Relaxed structures: ReZr on amorphous Al2O3

The learned potential PET-MAD made the oxide and the electrode by melting and quenching. DFT then relaxed the atoms toward forces of 0.1 eV/Å.

A periodic stack of oxide and electrode (Al58O87Re32Zr32), relaxed in r2SCAN:
209
Lattice="10.5 0 0 0 10.5 0 0 0 27.7799" pbc="T T T"
O 4.606 10.275 0.048
Al 3.15 9.25 0.093
Al 2.61 6.212 0.179
O 8.929 2.433 0.256
O 0.916 6.683 0.392
O 8.895 8.362 0.503
Al 1.65 2.967 0.563
O 9.154 5.811 0.638
Al 8.575 10.184 0.601
O 6.458 6.773 0.654
O 3.361 2.428 0.785
Al 4.736 1.344 0.926
O 1.077 1.276 1.309
O 0.197 3.84 1.299
Al 5.233 5.75 1.45
Al 7.583 7.778 1.555
O 2.345 9.079 1.557
O 3.635 6.381 1.716
Al 0.093 5.592 1.768
O 7.166 9.442 1.872
O 9.246 0.6 1.973
Al 9.353 2.442 2.014
O 5.663 1.237 2.428
O 7.912 3.363 2.638
O 5.92 4.963 2.823
Al 0.365 0.605 2.875
O 1.326 6.042 2.997
O 7.446 6.985 3.106
Al 1.944 9.151 3.206
Al 6.606 10.39 3.193
Al 7.783 5.112 3.278
O 9.521 5.462 3.277
Al 2.983 6.425 3.341
Al 6.569 2.481 3.428
O 0.149 9.335 3.504
O 10.335 2.183 3.593
O 2.055 0.362 3.691
O 7.519 1.107 4.115
O 2.843 7.983 4.172
O 3.622 5.114 4.313
Al 0.248 5.912 4.439
O 6.026 9.318 4.505
O 5.387 3.052 4.588
Al 5.456 4.895 4.605
Al 6.896 7.723 4.625
O 7.343 4.745 4.955
Al 0.059 2.806 5.234
O 0.856 4.444 5.236
Al 10.092 8.889 5.183
O 5.626 6.641 5.269
Al 2.253 0.57 5.423
O 0.543 7.34 5.376
O 8.477 7.982 5.374
O 3.976 0.83 5.723
Al 2.589 4.715 5.728
Al 8.07 1.03 5.822
O 1.325 1.908 6.027
Al 2.322 7.957 5.999
Al 5.201 10.048 6.046
O 8.934 2.674 6.093
O 1.409 9.581 6.088
O 9.432 10.396 6.053
Al 4.992 2.337 6.229
O 6.393 0.832 6.446
O 2.774 6.296 6.52
O 3.524 3.531 6.6
Al 7.793 4.174 6.632
O 4.066 8.724 6.557
Al 5.128 7.253 6.936
O 6.194 3.451 7.01
Al 8.332 7.559 7.136
O 8.301 5.789 7.328
O 6.663 8.116 7.376
Al 0.081 10.05 7.677
O 9.796 8.346 7.785
Zr 2.263 2.462 8.059
Zr 3.531 5.493 8.508
Zr 9.605 2.423 8.756
Zr 6.252 2.849 9.032
Zr 3.298 9.152 9.189
Zr 0.636 7.372 9.323
Zr 8.277 5.183 9.432
Re 1.065 4.511 9.601
Zr 5.906 7.482 9.646
Re 3.957 1.261 9.75
Zr 1.089 0.559 10.238
Re 5.681 5.069 10.503
Re 3.219 6.748 10.781
Zr 9.105 9.29 10.788
Zr 5.951 10.362 10.779
Re 8.423 1.306 11.041
Zr 3.165 3.485 11.061
Zr 9.742 3.495 11.613
Re 9.531 6.606 11.589
Re 1.258 5.55 11.842
Re 1.339 8.666 11.793
Re 3.203 0.638 12.11
Zr 6.257 2.745 12.077
Re 4.041 8.611 12.241
Re 7.513 5.226 12.337
Zr 7.003 7.981 12.617
Zr 4.596 5.659 12.974
Zr 0.188 0.534 13.109
Re 8.064 0.11 13.268
Zr 1.252 3.369 13.694
Re 9.973 8.284 13.717
Zr 5.345 0.262 13.902
Re 3.877 3.181 13.912
Re 9.604 5.823 14.232
Zr 8.796 2.753 14.41
Zr 2.274 9.3 14.433
Re 6.222 3.707 14.615
Zr 1.901 6.209 14.565
Re 4.906 7.898 14.634
Re 7.003 6.112 14.803
Re 3.001 1.265 15.135
Re 7.182 8.931 15.22
Re 9.639 10.161 15.624
Re 0.648 1.607 15.908
Re 7.23 1.252 16.003
Re 4.483 5.308 15.975
Re 2.408 3.665 16.307
Re 10.46 4.503 16.302
Re 4.938 2.493 16.436
Re 8.667 7.324 16.541
Re 0.626 7.688 16.485
Re 3.33 7.661 16.634
Zr 4.682 10.034 16.824
Zr 7.448 4.455 17.029
Re 1.796 9.964 17.019
Zr 6.034 7.234 17.541
Re 7.576 9.855 17.532
Zr 9.36 2.14 17.69
Zr 2.051 5.7 17.964
Zr 2.786 1.669 18.131
Zr 4.632 4.312 18.537
Zr 10.067 9.255 18.487
Zr 6.349 1.629 18.716
Zr 9.638 6.103 18.708
O 3.081 5.082 19.993
Al 6.888 5.535 20.088
O 9.7 7.93 20.053
Al 1.429 5.822 20.62
O 8.556 5.268 20.688
O 6.14 1.645 20.822
O 6.93 7.211 20.872
O 5.565 4.479 21.034
Al 8.573 7.894 21.355
Al 3.989 5.398 21.508
O 7.724 9.383 21.822
Al 6.83 0.375 21.896
O 0.573 4.844 21.894
O 2.438 6.587 21.911
Al 5.967 3.003 22.082
Al 6.085 8.159 22.147
Al 9.377 5.179 22.218
O 4.769 6.831 22.38
O 5.352 9.853 22.479
O 3.26 4.346 22.838
O 9.476 7.012 22.758
O 7.266 1.784 22.946
O 4.663 2.09 23.113
Al 1.613 4.934 23.291
O 8.968 4.031 23.404
Al 3.178 7.107 23.437
Al 4.432 0.325 23.631
O 6.045 4.122 23.632
O 6.816 7.415 23.579
Al 3.143 2.821 23.937
O 2.74 0.808 24.032
Al 5.907 5.875 24.016
Al 8.385 2.578 24.07
O 1.491 3.422 24.239
O 1.464 6.524 24.207
Al 10.436 7.49 24.232
O 3.35 8.711 24.414
O 0.415 9.296 24.495
Al 5.665 2.547 24.728
O 4.284 6.339 24.736
O 9.758 1.586 24.752
Al 2.054 9.904 24.863
O 8.065 9.551 24.971
O 5.348 0.685 25.105
Al 7.491 7.909 25.151
Al 9.537 10.344 25.26
Al 0.332 2.927 25.443
O 7.275 2.527 25.453
O 4.109 3.149 25.454
O 6.843 6.204 25.58
O 9.4 7.317 25.693
Al 4.373 7.778 25.684
O 5.881 8.582 26.021
O 10.055 4.272 26.133
Al 5.943 10.287 26.495
O 1.229 2.16 26.746
O 2.094 10.041 26.655
O 9.895 10.381 27.02
Al 6.574 5.556 27.113
O 3.39 7.631 27.123
Al 7.317 2.363 27.231
Al 4.071 3.516 27.223
O 7.284 0.471 27.398
O 7.469 4.179 27.443
Al 9.843 7.131 27.406
Al 0.897 0.604 27.486
O 5.565 2.388 27.567
Al 9.232 4.167 27.616
O 2.486 4.486 27.594
O 4.956 5.021 27.628

A periodic stack of oxide and electrode (Al58O87Re32Zr32), relaxed in r2SCAN:
209
Lattice="10.5 0 0 0 10.5 0 0 0 26.7657" pbc="T T T"
O 9.796 1.047 0.164
O 7.059 2.671 0.409
O 2.072 9.939 0.357
O 2.219 1.876 0.525
O 6.74 7.728 0.541
Al 2.089 8.05 0.728
O 3.982 8.075 0.925
Al 0.236 10.064 0.851
Al 8.153 1.353 0.956
O 4.989 3.818 1.192
Al 6.819 4.423 1.249
O 0.185 3.254 1.518
Al 1.365 4.746 1.578
O 0.455 8.432 1.638
O 2.115 6.519 1.663
Al 2.386 0.742 1.872
O 10.387 5.504 2.336
Al 7.079 7.442 2.336
O 0.711 0.484 2.439
O 6.388 5.817 2.402
O 8.487 0.967 2.596
O 7.9 3.984 2.615
Al 4.433 8.537 2.567
Al 4.058 3.496 2.697
Al 9.624 3.961 2.714
Al 10.438 7.192 2.78
O 3.39 9.925 2.812
O 3.294 1.915 2.934
O 2.638 4.524 2.943
O 6.102 8.73 3.122
O 8.692 7.466 3.204
Al 2.626 6.251 3.312
Al 9.939 1.164 3.506
O 4.034 7.192 3.694
O 5.306 3.628 3.92
Al 6.771 4.708 3.938
Al 3.912 0.657 3.954
O 5.634 0.795 4.016
O 9.959 2.888 4.105
O 1.229 7.017 4.112
O 6.673 6.325 4.907
Al 6.369 9.881 4.904
Al 8.394 7.005 5.023
O 9.956 0.364 5.131
Al 6.077 2.204 5.121
O 9.137 5.38 5.064
O 7.348 3.429 5.194
Al 5.063 7.036 5.172
O 7.712 8.821 5.43
O 3.259 0.469 5.543
Al 9.05 3.69 5.455
O 5.071 8.783 5.72
Al 1.09 7.321 5.84
O 9.899 7.846 5.894
Al 9.221 9.472 6.025
O 4.135 5.935 6.134
O 6.664 0.703 6.211
O 2.437 3.524 6.224
O 4.8 2.616 6.338
O 2.163 8.522 6.544
Al 10.322 1.219 6.71
Al 3.04 1.854 6.699
Al 3.625 9.566 6.698
Al 4.095 4.277 6.804
O 9.534 2.762 6.872
O 1.293 6.063 7.037
O 1.434 1.232 7.339
O 9.654 10.277 7.54
Al 1.557 4.354 7.607
Zr 6.206 8.883 7.988
Zr 5.77 1.608 8.182
Zr 3.279 6.734 8.315
Zr 10.037 6.649 8.631
Zr 1.334 9.379 8.615
Zr 9.077 3.483 8.951
Re 4.12 10.12 9.124
Re 3.659 4.028 9.318
Zr 2.064 1.745 9.41
Zr 8.876 9.94 9.593
Zr 6.183 4.893 9.689
Re 7.641 7.412 9.743
Zr 0.993 4.704 10.384
Re 4.856 2.226 10.572
Re 2.327 7.893 10.639
Zr 5.19 7.878 10.753
Re 6.376 10.47 10.775
Re 7.529 2.389 10.95
Re 10.392 7.695 11.049
Re 0.763 0.221 11.093
Re 3.898 5.54 11.332
Re 10.104 2.541 11.478
Zr 8.763 5.287 11.478
Zr 3.467 10.4 11.961
Re 8.062 8.252 12.093
Zr 2.683 2.963 12.165
Zr 8.817 0.279 12.557
Re 5.745 3.893 12.638
Re 1.68 6.14 12.592
Zr 1.043 8.854 13.146
Re 5.97 9.242 13.133
Re 3.724 7.639 13.261
Zr 5.957 1.369 13.409
Re 8.172 3.483 13.436
Zr 6.367 6.361 13.505
Zr 0.731 1.117 14.085
Re 3.674 4.989 14.133
Zr 0.621 4.075 14.155
Zr 9.538 6.708 14.237
Re 3.625 2.41 14.615
Re 3.379 10.032 14.697
Re 8.518 1.852 15.239
Zr 7.889 9.336 15.231
Zr 2.06 6.889 15.506
Re 5.033 8.227 15.471
Zr 5.895 3.715 15.585
Re 0.642 9.202 15.765
Re 8.421 4.599 16.029
Re 5.785 0.315 16.075
Re 2.076 1.363 16.29
Re 7.114 6.716 16.371
Re 2.773 4.161 16.522
Re 10.443 2.662 16.729
Re 0.273 5.206 16.828
Re 9.578 7.454 16.783
Re 4.342 6.357 16.934
Zr 2.852 9.39 17.41
Zr 10.078 0.049 17.545
Zr 4.341 1.977 17.582
Zr 7.501 2.059 17.683
Zr 6.152 8.932 18.042
Zr 6.131 5.096 18.323
Al 1.525 1.813 18.682
Zr 9 4.83 18.816
Zr 2.704 5.534 18.765
O 1.227 0.009 19.189
O 7.474 8.721 19.745
O 4.462 1.899 19.763
O 7.213 0.965 19.929
O 4.934 9.695 20.062
O 4.279 4.606 20.234
O 1.839 2.497 20.309
Al 8.491 2.416 20.404
Al 5.546 0.773 20.529
O 9.583 0.952 20.494
Al 7.34 7.049 20.465
Al 8.292 10.082 20.508
O 9.661 3.873 20.648
Al 3.534 3.025 20.696
Al 0.452 10.37 20.747
O 5.46 7.076 20.851
O 9.849 9.002 20.969
Al 0.748 3.548 21.242
Al 4.424 8.481 21.205
Al 5.276 5.442 21.436
O 1.928 4.806 21.494
O 6.912 4.957 21.488
O 2.71 8.414 21.518
O 5.701 1.24 22.224
O 8.051 2.51 22.204
O 7.796 7.431 22.279
O 7.884 9.994 22.281
O 1.038 0.018 22.437
O 3.693 2.968 22.501
Al 9.114 8.595 22.532
Al 7.985 4.239 22.636
Al 1.644 8.826 22.82
O 0.563 2.779 22.857
Al 2.979 4.582 22.862
O 5.173 8.819 22.87
Al 7.472 1.054 23.076
O 4.529 5.428 23.057
O 9.437 4.873 23.449
O 0.074 8.136 23.463
Al 6.691 8.126 23.516
Al 0.358 1.187 23.629
Al 4.82 1.973 23.634
O 9.173 0.766 24.1
Al 0.349 4.064 24.055
Al 4.086 9.48 24.097
O 7.138 4.424 24.213
O 1.917 4.92 24.218
O 3.731 0.708 24.344
O 2.539 8.832 24.272
O 6.388 1.115 24.525
Al 5.487 5.123 24.607
O 7.93 8.762 24.691
O 6.292 6.865 24.787
O 4.875 3.357 24.992
O 1.248 1.51 25.109
Al 8.635 4.777 25.234
Al 0.087 7.722 25.215
O 9.303 6.537 25.507
O 5.124 9.122 25.499
Al 8.811 10.223 25.499
O 10.014 3.618 25.561
Al 2.496 5.624 25.779
O 4.245 6.014 25.793
Al 5.933 0.134 25.927
Al 2.751 0.866 25.918
Al 7.694 7.111 25.94
O 1.567 7.143 25.999
O 10.121 9.195 26.085
Al 5.091 7.542 26.386
Al 5.313 2.71 26.622
O 7.514 5.284 26.607
O 7.493 0.013 26.714
O 4.654 1.072 26.72
Al 0.603 2.554 26.667
O 1.855 4.357 26.737

A periodic stack of oxide and electrode (Al58O87Re32Zr32), relaxed in r2SCAN:
209
Lattice="10.5 0 0 0 10.5 0 0 0 27.415" pbc="T T T"
O 8.445 8.275 0.117
O 0.78 0.603 0.225
O 8.391 1.74 0.281
O 6.16 10.456 0.295
O 5.835 7.315 0.536
Al 6.693 5.791 0.71
Al 6.761 8.793 0.684
Al 9.617 7.099 0.826
Al 9.915 1.326 1.009
Al 3.727 6.108 1.215
Al 2.205 1.39 1.298
O 5.179 4.94 1.314
Al 2.106 8.731 1.459
Al 7.251 0.821 1.602
O 8.225 6.229 1.663
O 0.654 7.612 1.741
O 6.221 2.143 2.039
O 3.296 2.704 1.959
O 0.638 2.118 2.167
Al 5.009 3.319 2.185
O 3.44 7.727 2.202
O 2.495 5.266 2.255
O 7.099 9.509 2.299
O 2.286 10.337 2.294
O 8.939 0.783 2.414
Al 1.274 6.33 3.016
Al 2.74 3.646 3.359
O 10.186 5.62 3.356
Al 8.397 5.983 3.4
Al 9.992 1.651 3.498
O 4.472 3.945 3.808
O 7.016 4.916 3.885
Al 7.13 8.921 3.94
Al 2.124 0.296 4.037
O 9.244 3.135 4.037
Al 3.742 7.934 4.049
O 8.188 7.514 4.23
O 0.32 0.321 4.414
O 2.7 1.929 4.392
O 1.946 7.302 4.362
O 5.492 8.522 4.434
O 1.655 4.452 4.491
Al 10.375 4.342 4.684
O 3.076 9.549 4.843
Al 5.409 4.955 4.903
O 4.484 6.473 5.135
O 7.93 10.143 5.059
Al 7.8 3.872 5.194
O 5.467 1.489 5.344
O 9.015 5.248 5.524
Al 9.706 9.93 5.55
Al 3.89 2.051 5.773
Al 6.983 0.967 5.924
O 10.115 8.198 5.851
Al 1.296 7.492 6.034
Al 8.716 6.989 6.058
Al 5.435 7.689 6.13
O 8.129 2.375 6.153
O 0.374 3.285 6.183
O 6.333 4.203 6.22
Al 1.92 4.22 6.287
O 7.047 7.237 6.543
O 3.491 3.58 6.612
Al 3.273 9.732 6.662
O 1.402 5.862 6.756
O 9.749 0.474 6.929
O 3.129 0.934 6.977
O 4.929 9.191 6.977
O 2.076 8.582 7.146
Al 9.77 2.3 7.185
O 6.83 0.743 7.663
Zr 7.178 3.153 8.198
Re 9.229 5.009 8.245
Zr 6.978 6.415 8.546
Al 5.778 10.009 8.452
Zr 8.792 0.051 8.808
Zr 1.343 5.924 8.913
Zr 2.735 1.534 9.04
Re 4.38 7.532 9.109
Zr 4.307 4.784 9.159
Zr 9.527 7.771 9.5
Re 1.995 8.51 9.544
Zr 10.133 2.512 10.182
Re 7.059 8.722 10.241
Re 0.788 0.044 10.327
Re 9.449 5.066 10.614
Re 6.523 4.1 10.652
Zr 4.161 9.832 10.79
Re 4.403 2.59 11.097
Re 5.652 6.854 11.111
Zr 6.829 1.251 11.342
Re 3.114 6.819 11.294
Zr 2.24 4.194 11.361
Re 0.513 6.817 11.629
Re 2.163 1.572 11.999
Zr 9.208 9.567 12.044
Re 8.393 3.301 12.347
Zr 7.993 6.536 12.6
Zr 1.778 9.308 12.695
Re 6.514 9.423 12.68
Re 10.238 1.502 12.808
Zr 5.225 4.596 12.921
Zr 0.044 4.498 13.458
Zr 4.361 0.658 13.598
Re 2.315 6.256 13.678
Zr 4.7 7.735 13.668
Re 0.03 7.516 14.026
Re 1.651 1.115 14.599
Zr 2.986 3.429 14.633
Re 7.906 4.249 14.599
Zr 7.382 1.315 14.685
Re 7.612 8.495 14.665
Re 9.819 2.502 15.191
Zr 10.057 9.956 15.161
Re 6.439 6.107 15.536
Re 8.977 6.41 15.57
Zr 2.531 8.711 15.632
Re 5.596 9.952 15.699
Re 3.894 5.718 15.83
Re 5.682 3.533 16.019
Zr 1.083 5.58 16.244
Re 3.833 1.317 16.426
Re 1.125 2.779 16.841
Re 5.087 7.851 16.757
Re 1.519 0.094 17.173
Re 6.246 1.484 17.192
Zr 8.278 3.757 17.261
Zr 7.678 8.743 17.333
Zr 3.467 3.713 17.842
Zr 9.748 1.068 17.922
Re 8.896 6.29 17.989
Zr 0.292 8.276 18.038
Zr 6.092 5.741 18.384
Zr 3.85 9.942 18.356
Zr 2.997 6.778 18.466
Zr 0.23 4.654 19.236
Al 7.917 2.276 19.946
O 2.124 5.444 19.908
Al 8.338 9.935 19.943
O 9.805 0.442 20.044
O 0.473 8.553 20.142
O 6.773 6.167 20.436
O 2.827 10.185 20.524
Al 0.912 10.31 20.622
O 6.781 3.554 20.65
O 4.832 1.309 20.768
O 9.263 3.3 20.829
Al 3.569 8.515 20.847
O 7.415 0.732 20.862
O 1.323 1.673 20.909
O 3.528 3.338 20.926
O 9.628 5.919 20.915
O 5.419 9 20.861
Al 8.03 4.921 20.951
Al 3.057 1.439 21.153
Al 5.255 2.973 21.219
Al 6.653 7.74 21.175
Al 9.872 7.675 21.166
O 8.28 8.529 21.198
Al 5.897 0.103 21.446
Al 2.6 4.761 21.469
Al 0.19 2.725 21.72
O 0.936 4.363 22.039
O 0.876 9.895 22.415
O 3.144 7.953 22.517
O 0.166 7.291 22.734
O 3.652 5.293 22.85
O 8.223 5.282 22.796
Al 10.147 5.555 22.789
O 6.116 7.358 22.845
O 3.013 1.23 22.945
O 5.379 2.86 22.976
O 5.564 0.034 23.142
O 0.148 2.125 23.351
Al 4.398 6.921 23.447
Al 1.509 8.346 23.407
Al 1.429 0.646 23.602
Al 7.109 6.22 23.846
Al 4.545 1.433 23.867
Al 4.634 4.162 23.919
O 5.59 5.514 24.426
O 10.453 5.007 24.5
Al 5.549 9.482 24.617
O 1.945 9.645 24.614
O 3.807 2.929 24.842
O 1.861 7.025 24.847
Al 0.179 3.093 24.886
O 4.418 8.064 24.897
O 8.301 6.708 25.082
O 7.078 9.127 25.247
O 4.673 0.361 25.328
O 1.288 1.459 25.311
O 9.102 3.355 25.669
Al 8.573 8.465 25.724
O 10.076 9.288 25.678
Al 9.061 5.227 25.839
Al 2.598 2.482 25.986
O 1.514 3.88 26.039
Al 1.338 5.696 25.964
Al 2.99 7.852 25.953
Al 1.049 10.09 26.137
O 6.073 2.485 26.386
Al 7.668 2.989 26.681
Al 5.13 1.118 26.839
O 10.288 6.042 26.932
O 7.603 4.796 26.96
O 2.903 6.347 27.032
O 2.268 8.996 27.129
O 3.343 1.501 27.252

A periodic stack of oxide and electrode (Al58O87Re32Zr32), relaxed in r2SCAN:
209
Lattice="10.5 0 0 0 10.5 0 0 0 27.1087" pbc="T T T"
O 8.445 0.251 0.036
Al 7.913 6.372 0.125
O 5.861 3.083 0.402
O 6.168 6.456 0.635
O 8.702 2.542 0.712
Al 5.388 4.872 0.675
O 4.084 8.271 0.712
O 5.041 0.563 1.029
Al 2.495 7.457 0.997
O 3.62 4.96 1.063
O 1.109 6.195 1.141
Al 3.439 9.992 1.328
O 7.036 8.88 1.425
Al 1.178 1.877 1.466
Al 7.205 2.949 1.561
O 1.791 9.006 1.57
Al 8.898 0.884 1.699
O 8.608 6.759 1.733
Al 5.513 7.837 1.676
O 2.532 0.926 2.12
O 1.825 3.349 2.058
O 6.614 4.438 2.319
Al 10.222 6.157 2.291
O 9.529 9.76 2.269
O 7.309 1.399 2.523
Al 2.401 5.04 2.516
Al 8.417 8.387 2.495
O 10.359 1.528 2.609
Al 5.649 0.559 2.735
O 2.983 6.811 2.759
O 4.899 9.38 2.826
Al 0.644 9.054 2.892
Al 2.906 2.424 3.304
O 5.861 7.069 3.278
O 10.052 7.666 3.311
O 4.59 1.807 3.497
O 0.697 5.31 3.525
O 3.345 4.144 3.769
Al 6.617 5.511 3.77
O 7.777 8.467 4.23
Al 5.898 8.72 4.244
Al 0.163 1.424 4.337
O 1.721 8.706 4.296
Al 3.111 7.554 4.387
O 6.269 0.128 4.506
O 8.225 5.716 4.452
O 1.785 1.949 4.769
Al 8.958 7.224 4.76
O 9.119 2.203 4.901
Al 7.59 1.202 5.12
Al 4.945 1.619 5.213
O 5.665 4.962 5.221
O 10.429 10.341 5.161
Al 0.907 5.702 5.25
O 4.52 8.292 5.303
Al 3.884 4.64 5.37
O 2.668 6.063 5.396
O 6.464 2.422 5.658
O 10.413 7.189 5.791
O 3.847 0.411 5.875
Al 0.822 8.823 5.896
O 3.909 2.958 6.068
Al 9.544 3.277 6.32
O 0.21 4.568 6.362
O 7.97 0.322 6.61
Al 2.682 1.664 6.551
Al 6.423 4.001 6.646
Al 9.69 0.27 6.788
O 2.31 8.642 6.795
Al 3.98 9.329 6.764
O 10.306 1.882 7.125
O 8.189 4.021 7.131
O 10.385 9.328 7.461
Zr 9.717 5.673 8.29
Zr 6.638 0.63 8.358
Zr 4.436 3.167 8.762
Zr 5.094 6.475 8.918
Zr 1.868 8.896 8.875
Zr 0.655 2.033 9.041
Re 3.211 0.745 9.069
Re 4.694 9.251 9.317
Zr 7.576 3.55 9.375
Zr 2.174 5.201 9.358
Zr 9.348 9.06 9.387
Re 10.112 4.27 10.547
Zr 7.759 6.39 10.625
Re 0.263 7.163 10.55
Re 6.83 9.671 10.59
Re 5.761 1.765 10.847
Re 3.442 7.38 10.788
Re 0.841 10.449 11.123
Zr 9.074 1.195 11.263
Zr 2.545 2.615 11.292
Zr 4.834 4.828 11.561
Zr 3.726 10.223 11.734
Re 5.748 7.872 11.911
Re 1.803 5.526 11.982
Re 8.712 8.497 12.152
Zr 7.557 3.535 12.536
Re 9.659 5.973 12.68
Re 0.113 3.539 12.98
Zr 1.292 8.335 12.96
Zr 6.808 0.265 13.245
Re 4.664 2.052 13.154
Re 1.661 1.212 13.446
Re 7.07 6.265 13.502
Re 9.845 10.14 13.63
Re 2.835 3.894 13.808
Zr 4.019 6.84 13.942
Re 9.18 1.888 14.344
Re 5.312 4.381 14.297
Re 1.04 5.807 14.492
Re 6.588 8.395 14.641
Re 9.421 7.682 14.792
Zr 3.941 10.223 14.788
Zr 8.652 4.694 15.229
Zr 0.837 3.209 15.636
Re 2.032 7.799 15.675
Re 3.471 2.25 15.83
Zr 6.375 2.226 15.882
Re 8.537 10.157 15.886
Zr 1.06 0.249 16.037
Re 5.891 5.63 16.383
Re 4.856 7.984 16.434
Zr 3.197 5.006 16.581
Re 6.401 9.924 16.983
Re 9.25 2.217 17.124
Zr 7.851 7.434 17.141
Re 0.104 8.487 17.078
Zr 0.145 5.784 17.347
Re 7.547 4.194 17.561
Zr 4.125 0.59 17.898
Zr 2.682 7.956 18.201
Zr 1.169 2.277 18.409
Zr 9.397 10.237 18.58
Zr 5.178 3.559 18.665
Zr 7.195 1.517 18.961
O 10.126 6.051 19.4
Al 10.433 7.784 19.61
O 0.442 0.735 20.007
Al 9.544 4.924 20.538
O 1.596 8.219 20.459
O 3.195 0.108 20.573
O 9.267 8.71 20.632
Al 4.081 1.684 20.739
O 0.084 3.427 20.659
Al 1.539 10.046 20.715
Al 9.711 1.821 20.765
O 7.849 4.774 20.843
O 7.975 2.134 20.879
O 5.465 3.421 21.018
O 2.985 3.118 21.438
O 1.567 5.71 21.431
O 6.742 7.342 21.455
Al 1.5 3.981 21.588
Al 2.56 7.139 21.741
Al 7.098 3.437 21.807
O 3.935 8.364 21.901
Al 7.999 8.635 21.872
O 4.094 5.909 21.951
Al 4.281 4.183 22.077
O 9.618 5.848 22.093
Al 7.85 6.065 22.252
Al 5.215 7.222 22.337
O 9.875 1.222 22.42
O 4.472 1.032 22.512
Al 3.475 10.019 22.487
O 1.623 10.209 22.492
O 7.45 10.065 22.604
O 6.963 4.809 23.122
Al 0.541 5.958 23.136
Al 8.27 0.941 23.221
O 7.031 2.22 23.281
O 1.04 4.18 23.263
O 1.705 7.34 23.37
O 8.202 7.575 23.376
Al 0.445 0.469 23.715
Al 5.339 1.975 23.735
O 4.758 3.676 23.703
O 5.666 6.887 24.073
O 3.589 9.321 24.233
O 1.473 1.78 24.504
Al 5.84 5.068 24.585
O 9.259 0.705 24.697
Al 7.09 7.803 24.727
Al 0.866 3.394 24.784
O 10.287 5.905 24.763
Al 2.041 8.428 24.775
O 1.07 9.875 25.048
O 5.168 1.156 25.297
O 9.657 3.209 25.286
Al 9.025 4.83 25.441
Al 4.599 9.938 25.516
O 6.209 9.207 25.605
O 7.357 5.31 25.662
Al 1.87 0.792 25.951
O 1.609 4.499 25.984
O 4.738 4.841 25.989
O 1.905 7.364 26.226
O 8.127 7.833 26.208
Al 9.322 1.631 26.263
Al 0.679 6.013 26.419
O 3.159 2.433 26.649
Al 3.201 4.19 26.607
O 3.216 10.345 26.605
Al 4.772 1.811 26.937
Al 7.484 9.35 26.88
O 0.539 1.386 27.01
O 9.509 5.445 27.026
